Relaxed crystal structures

Gd15TiO24 (R-3), relaxed in r2SCAN:
{"group": "R-3", "cell": {"a": 15.16, "c": 9.293}, "sites": [["Ti", "3a", 0, 0, 0], ["Gd", "9e", 0.5, 0, 0], ["Gd", "18f", 0.8969, 0.0719, 0.3509], ["Gd", "18f", 0.7758, 0.7631, 0.9813], ["O", "18f", 0.8584, 0.673, 0.9151], ["O", "18f", 0.7308, 1.0013, 0.2555], ["O", "18f", 0.9029, 0.0671, 0.6066], ["O", "18f", 0.8568, 0.932, 0.8905]]}

Gd15CuO24 (R-3), relaxed in r2SCAN:
{"group": "R-3", "cell": {"a": 15.121, "c": 9.31}, "sites": [["Cu", "3a", 0, 0, 0], ["Gd", "9e", 0.5, 0, 0], ["Gd", "18f", 0.8971, 0.0721, 0.3511], ["Gd", "18f", 0.7772, 0.7641, 0.9808], ["O", "18f", 0.8589, 0.6735, 0.915], ["O", "18f", 0.7313, 0.0018, 0.2552], ["O", "18f", 0.903, 0.0673, 0.6055], ["O", "18f", 0.8583, 0.9326, 0.8886]]}

PbGd15O24 (R-3), relaxed in r2SCAN:
{"group": "R-3", "cell": {"a": 15.278, "c": 18.775}, "sites": [["Pb", "3a", 0, 0, 0], ["Pb", "3b", 0, 0, 0.5], ["Gd", "9e", 0.5, 0, 0], ["Gd", "9d", 0.5, 0, 0.5], ["Gd", "18f", 0.1031, 0.9276, 0.179], ["Gd", "18f", 0.105, 0.9263, 0.6762], ["Gd", "18f", 0.2288, 0.2397, 0.9884], ["Gd", "18f", 0.2314, 0.2404, 0.4895], ["O", "18f", 0.1421, 0.3245, 0.9567], ["O", "18f", 0.1439, 0.3301, 0.4554], ["O", "18f", 0.2685, 0.0003, 0.1293], ["O", "18f", 0.2738, 0.0009, 0.6312], ["O", "18f", 0.0973, 0.9329, 0.8033], ["O", "18f", 0.0957, 0.9336, 0.3046], ["O", "18f", 0.1476, 0.068, 0.943], ["O", "18f", 0.1716, 0.0783, 0.4416]]}

Gd15MnO24 (C2), relaxed in r2SCAN:
{"group": "I2", "cell": {"a": 10.74, "b": 10.747, "c": 10.732, "beta": 89.95}, "sites": [["Mn", "2a", 0, 0.3161, 0], ["Gd", "2a", 0, 0.7798, 0], ["Gd", "2b", 0.5, 0.2193, 0], ["Gd", "2b", 0.5, 0.7198, 0], ["Gd", "4c", 0.0325, 0.002, 0.2465], ["Gd", "4c", 0.5297, 0.0002, 0.2499], ["Gd", "4c", 0.7536, 0.2489, 0.278], ["Gd", "4c", 0.755, 0.2494, 0.7855], ["Gd", "4c", 0.7563, 0.0042, 0.0018], ["Gd", "4c", 0.7495, 0.4996, 0.001], ["O", "4c", 0.8479, 0.1401, 0.6279], ["O", "4c", 0.377, 0.0972, 0.1429], ["O", "4c", 0.8891, 0.6284, 0.1009], ["O", "4c", 0.152, 0.8592, 0.1287], ["O", "4c", 0.1124, 0.3982, 0.1291], ["O", "4c", 0.1088, 0.3712, 0.6022], ["O", "4c", 0.1345, 0.3478, 0.8818], ["O", "4c", 0.1218, 0.8981, 0.8557], ["O", "4c", 0.6117, 0.3703, 0.9013], ["O", "4c", 0.3509, 0.142, 0.8708], ["O", "4c", 0.8789, 0.0983, 0.3587], ["O", "4c", 0.8925, 0.1321, 0.9011]]}

PbGd15O24 (P1), relaxed in r2SCAN:
{"group": "P1", "cell": {"a": 18.776, "b": 9.371, "c": 9.353, "alpha": 70.59, "beta": 70.52, "gamma": 109.64}, "sites": [["Pb", "1a", -0.0002, -0.0002, 0.0016], ["Pb", "1a", 0.4839, 0.2178, 0.2493], ["Gd", "1a", 0.5001, 0.0001, -0.0024], ["Gd", "1a", -0.0002, 0.5, 0.5009], ["Gd", "1a", 0.5002, 0.5029, 0.4963], ["Gd", "1a", 0.2493, 0.0004, 0.5005], ["Gd", "1a", 0.7499, -0.0013, 0.5011], ["Gd", "1a", 0.2501, 0.4996, 0.0008], ["Gd", "1a", 0.7497, 0.4975, 0.0026], ["Gd", "1a", 0.266, 0.2827, 0.7481], ["Gd", "1a", 0.7658, 0.2807, 0.7503], ["Gd", "1a", 0.2342, 0.7196, 0.2506], ["Gd", "1a", 0.7337, 0.717, 0.2514], ["Gd", "1a", 0.9843, 0.2236, 0.2487], ["Gd", "1a", 0.0154, 0.7769, 0.753], ["Gd", "1a", 0.5156, 0.7805, 0.7503], ["Gd", "1a", 0.1246, 0.9687, 0.2832], ["Gd", "1a", 0.6268, 0.9712, 0.2808], ["Gd", "1a", 0.3739, 0.0304, 0.7202], ["Gd", "1a", 0.8748, 0.0306, 0.7181], ["Gd", "1a", 0.3752, 0.5338, 0.2186], ["Gd", "1a", 0.8732, 0.529, 0.2247], ["Gd", "1a", 0.127, 0.4713, 0.7768], ["Gd", "1a", 0.6255, 0.4682, 0.7787], ["Gd", "1a", 0.1407, 0.7474, 0.9699], ["Gd", "1a", 0.6397, 0.7498, 0.9698], ["Gd", "1a", 0.3595, 0.2508, 0.0291], ["Gd", "1a", 0.8596, 0.2522, 0.0315], ["Gd", "1a", 0.1087, 0.2488, 0.5288], ["Gd", "1a", 0.6092, 0.2487, 0.5296], ["Gd", "1a", 0.3911, 0.7494, 0.4691], ["Gd", "1a", 0.8909, 0.7522, 0.4731], ["O", "1a", 0.3691, 0.9681, 0.5011], ["O", "1a", 0.8612, 0.958, 0.5144], ["O", "1a", 0.1399, 0.0445, 0.4856], ["O", "1a", 0.6343, 0.0389, 0.4911], ["O", "1a", 0.2693, 0.5487, 0.728], ["O", "1a", 0.7621, 0.5404, 0.7346], ["O", "1a", 0.2367, 0.4606, 0.2685], ["O", "1a", 0.732, 0.4553, 0.2714], ["O", "1a", 0.4847, 0.2377, 0.9957], ["O", "1a", 0.9879, 0.2662, 0.9831], ["O", "1a", 0.0124, 0.7331, 0.0175], ["O", "1a", 0.5152, 0.7634, 0.0111], ["O", "1a", 0.3895, 0.2602, 0.7682], ["O", "1a", 0.8842, 0.2573, 0.7722], ["O", "1a", 0.1162, 0.743, 0.2285], ["O", "1a", 0.613, 0.7418, 0.2295], ["O", "1a", 0.3858, 0.5288, 0.9604], ["O", "1a", 0.8817, 0.5288, 0.9597], ["O", "1a", 0.1181, 0.4717, 0.041], ["O", "1a", 0.6082, 0.4575, 0.0527], ["O", "1a", 0.4945, 0.7285, 0.5402], ["O", "1a", 0.9958, 0.7261, 0.5435], ["O", "1a", 0.0043, 0.2748, 0.4577], ["O", "1a", 0.5057, 0.2717, 0.447], ["O", "1a", 0.3666, 0.7726, 0.2397], ["O", "1a", 0.8548, 0.7522, 0.2658], ["O", "1a", 0.1456, 0.2497, 0.7347], ["O", "1a", 0.6343, 0.2292, 0.758], ["O", "1a", 0.2587, 0.9737, 0.2579], ["O", "1a", 0.7542, 0.9691, 0.2606], ["O", "1a", 0.2463, 0.031, 0.7395], ["O", "1a", 0.741, 0.0272, 0.7442], ["O", "1a", 0.1204, 0.5141, 0.5267], ["O", "1a", 0.6169, 0.5068, 0.5315], ["O", "1a", 0.3809, 0.4905, 0.469], ["O", "1a", 0.8796, 0.4873, 0.4749], ["O", "1a", 0.1357, 0.7353, 0.7218], ["O", "1a", 0.6276, 0.7249, 0.7332], ["O", "1a", 0.3787, 0.2775, 0.267], ["O", "1a", 0.8654, 0.2666, 0.2777], ["O", "1a", 0.479, 0.9899, 0.7713], ["O", "1a", 0.9796, 0.9828, 0.7513], ["O", "1a", 0.0202, 0.0169, 0.2497], ["O", "1a", 0.5224, 0.024, 0.2293], ["O", "1a", 0.2729, 0.7716, 0.9686], ["O", "1a", 0.7675, 0.7661, 0.9724], ["O", "1a", 0.2312, 0.2306, 0.027], ["O", "1a", 0.7282, 0.229, 0.0305]]}

PbGd15O24 (P-1), relaxed in r2SCAN:
{"group": "P-1", "cell": {"a": 18.777, "b": 9.359, "c": 9.358, "alpha": 70.59, "beta": 70.48, "gamma": 109.53}, "sites": [["Pb", "1a", 0, 0, 0], ["Pb", "1d", 0.5, 0, 0], ["Gd", "1g", 0, 0.5, 0.5], ["Gd", "1h", 0.5, 0.5, 0.5], ["Gd", "2i", 0.2504, 0.0001, 0.4996], ["Gd", "2i", 0.2505, 0.4999, -0.0015], ["Gd", "2i", 0.2659, 0.2825, 0.7475], ["Gd", "2i", 0.7664, 0.2797, 0.7522], ["Gd", "2i", 0.4839, 0.2169, 0.2521], ["Gd", "2i", 0.9843, 0.2233, 0.2478], ["Gd", "2i", 0.1244, 0.9684, 0.2836], ["Gd", "2i", 0.6265, 0.9695, 0.2789], ["Gd", "2i", 0.3749, 0.5308, 0.2162], ["Gd", "2i", 0.8733, 0.5294, 0.2237], ["Gd", "2i", 0.1406, 0.747, 0.9683], ["Gd", "2i", 0.6416, 0.7525, 0.9695], ["Gd", "2i", 0.1091, 0.2484, 0.5277], ["Gd", "2i", 0.6089, 0.2517, 0.532], ["O", "2i", 0.3676, 0.96, 0.5093], ["O", "2i", 0.8604, 0.957, 0.5141], ["O", "2i", 0.2688, 0.5452, 0.7276], ["O", "2i", 0.762, 0.5379, 0.7326], ["O", "2i", 0.4831, 0.226, 0.9905], ["O", "2i", 0.9877, 0.2667, 0.9828], ["O", "2i", 0.3869, 0.2616, 0.7681], ["O", "2i", 0.8841, 0.2576, 0.7723], ["O", "2i", 0.3876, 0.5304, 0.9579], ["O", "2i", 0.8817, 0.5295, 0.9595], ["O", "2i", 0.4938, 0.7313, 0.5399], ["O", "2i", 0.9955, 0.7253, 0.5433], ["O", "2i", 0.3698, 0.7828, 0.2267], ["O", "2i", 0.8552, 0.752, 0.2653], ["O", "2i", 0.2576, 0.971, 0.2585], ["O", "2i", 0.7538, 0.9694, 0.261], ["O", "2i", 0.1208, 0.5143, 0.5252], ["O", "2i", 0.6186, 0.5086, 0.5343], ["O", "2i", 0.1351, 0.7338, 0.7224], ["O", "2i", 0.6257, 0.7261, 0.7345], ["O", "2i", 0.4776, 0.9895, 0.7839], ["O", "2i", 0.9801, 0.9837, 0.7503], ["O", "2i", 0.272, 0.7702, 0.9684], ["O", "2i", 0.7691, 0.7699, 0.972]]}

Gd15MoO24 (R-3), relaxed in HSE06:
{"group": "R-3", "cell": {"a": 15.173, "c": 9.323}, "sites": [["Mo", "3a", 0, 0, 0], ["Gd", "9e", 0.5, 0, 0], ["Gd", "18f", 0.8965, 0.0721, 0.3521], ["Gd", "18f", 0.7751, 0.7629, 0.9798], ["O", "18f", 0.8582, 0.6734, 0.9145], ["O", "18f", 0.7308, 0.0011, 0.2569], ["O", "18f", 0.903, 0.0671, 0.6063], ["O", "18f", 0.8537, 0.931, 0.8889]]}

Gd15TiO24 (C2), relaxed in r2SCAN:
{"group": "I2", "cell": {"a": 10.732, "b": 10.695, "c": 10.747, "beta": 90.22}, "sites": [["Ti", "2a", 0, 0.2835, 0], ["Gd", "2a", 0, 0.7805, 0], ["Gd", "2b", 0.5, 0.2192, 0], ["Gd", "2b", 0.5, 0.7182, 0], ["Gd", "4c", 0.0318, 0.0037, 0.2471], ["Gd", "4c", 0.5274, 0.9971, 0.2521], ["Gd", "4c", 0.7521, 0.2481, 0.2793], ["Gd", "4c", 0.7526, 0.252, 0.7828], ["Gd", "4c", 0.7541, 0.0048, 0.0037], ["Gd", "4c", 0.753, 0.4963, -0.0001], ["O", "4c", 0.8476, 0.1405, 0.6289], ["O", "4c", 0.3757, 0.0976, 0.1414], ["O", "4c", 0.8906, 0.6274, 0.1004], ["O", "4c", 0.1513, 0.8628, 0.1279], ["O", "4c", 0.1191, 0.4004, 0.1364], ["O", "4c", 0.1098, 0.3714, 0.601], ["O", "4c", 0.1352, 0.3416, 0.8808], ["O", "4c", 0.121, 0.899, 0.8563], ["O", "4c", 0.609, 0.3711, 0.8994], ["O", "4c", 0.3519, 0.1414, 0.8699], ["O", "4c", 0.8785, 0.0969, 0.3595], ["O", "4c", 0.899, 0.1408, 0.9074]]}

PbGd15O24 (P1), relaxed in r2SCAN:
{"group": "P1", "cell": {"a": 10.823, "b": 10.8, "c": 10.818, "alpha": 90, "beta": 90, "gamma": 89.99}, "sites": [["Pb", "1a", -0.0023, -0.0016, 0.0022], ["Pb", "1a", 0.2215, 0.0021, 0.7491], ["Gd", "1a", 0.5013, 0.0014, 0.4985], ["Gd", "1a", 0.0005, 0.4994, 0.5013], ["Gd", "1a", 0.4994, 0.4994, 0.0002], ["Gd", "1a", 0.4996, 0.5002, 0.4998], ["Gd", "1a", 0.0004, 0.5, -0.0007], ["Gd", "1a", 0.5013, -0.0024, 0.001], ["Gd", "1a", 0, 0.0019, 0.5006], ["Gd", "1a", 0.2818, 0.002, 0.2505], ["Gd", "1a", 0.2499, 0.2818, 0.0038], ["Gd", "1a", 0.0021, 0.2505, 0.2814], ["Gd", "1a", 0.749, 0.2168, 0.0008], ["Gd", "1a", 0.0011, 0.749, 0.2188], ["Gd", "1a", 0.7178, -0.0026, 0.7494], ["Gd", "1a", 0.7502, 0.7169, -0.0025], ["Gd", "1a", -0.0025, 0.7513, 0.7176], ["Gd", "1a", 0.782, -0.0007, 0.2516], ["Gd", "1a", 0.2504, 0.7821, -0.0007], ["Gd", "1a", -0.0015, 0.2489, 0.7833], ["Gd", "1a", 0.7814, 0.4989, 0.7495], ["Gd", "1a", 0.7498, 0.7812, 0.499], ["Gd", "1a", 0.5004, 0.7476, 0.7811], ["Gd", "1a", 0.7189, 0.5006, 0.2501], ["Gd", "1a", 0.2494, 0.7186, 0.5005], ["Gd", "1a", 0.5018, 0.251, 0.7184], ["Gd", "1a", 0.2187, 0.501, 0.2506], ["Gd", "1a", 0.2505, 0.2199, 0.5], ["Gd", "1a", 0.5011, 0.2499, 0.2184], ["Gd", "1a", 0.2809, 0.4986, 0.75], ["Gd", "1a", 0.7505, 0.282, 0.4994], ["Gd", "1a", 0.4991, 0.7498, 0.2817], ["O", "1a", 0.0906, 0.1534, 0.6214], ["O", "1a", 0.6315, 0.0994, 0.1414], ["O", "1a", 0.1408, 0.6305, 0.1002], ["O", "1a", 0.3972, 0.8586, 0.1317], ["O", "1a", 0.1291, 0.3972, 0.8592], ["O", "1a", 0.8579, 0.1305, 0.3962], ["O", "1a", 0.8988, 0.6369, 0.8694], ["O", "1a", 0.8689, 0.9012, 0.6389], ["O", "1a", 0.6425, 0.8689, 0.9005], ["O", "1a", 0.6, 0.3597, 0.3701], ["O", "1a", 0.3708, 0.5996, 0.3591], ["O", "1a", 0.3595, 0.3724, 0.5993], ["O", "1a", 0.899, 0.8592, 0.3681], ["O", "1a", 0.3775, 0.8918, 0.8669], ["O", "1a", 0.8589, 0.368, 0.9009], ["O", "1a", 0.6011, 0.1399, 0.8713], ["O", "1a", 0.8712, 0.6016, 0.1405], ["O", "1a", 0.1319, 0.8649, 0.5904], ["O", "1a", 0.0991, 0.3623, 0.1307], ["O", "1a", 0.1297, 0.1002, 0.3587], ["O", "1a", 0.3618, 0.1289, 0.0981], ["O", "1a", 0.3999, 0.6401, 0.6297], ["O", "1a", 0.6291, 0.4015, 0.6393], ["O", "1a", 0.6406, 0.6292, 0.4001], ["O", "1a", 0.5997, 0.6413, 0.1289], ["O", "1a", 0.1285, 0.5988, 0.6426], ["O", "1a", 0.6445, 0.1292, 0.5994], ["O", "1a", 0.8985, 0.3604, 0.6309], ["O", "1a", 0.6298, 0.9, 0.3574], ["O", "1a", 0.3573, 0.627, 0.9016], ["O", "1a", 0.401, 0.1408, 0.3674], ["O", "1a", 0.3707, 0.4002, 0.1417], ["O", "1a", 0.1409, 0.3718, 0.3998], ["O", "1a", 0.0815, 0.8548, 0.8845], ["O", "1a", 0.8715, 0.0905, 0.8641], ["O", "1a", 0.8629, 0.8738, 0.0932], ["O", "1a", 0.4004, 0.3577, 0.8715], ["O", "1a", 0.8717, 0.4014, 0.3589], ["O", "1a", 0.3594, 0.8714, 0.4014], ["O", "1a", 0.0989, 0.6406, 0.3704], ["O", "1a", 0.3785, 0.1065, 0.6325], ["O", "1a", 0.642, 0.3705, 0.0991], ["O", "1a", 0.5989, 0.8587, 0.6286], ["O", "1a", 0.629, 0.5974, 0.8604], ["O", "1a", 0.8591, 0.6299, 0.5993], ["O", "1a", 0.9052, 0.1358, 0.1273], ["O", "1a", 0.1255, 0.9068, 0.1394], ["O", "1a", 0.1221, 0.1337, 0.9276]]}
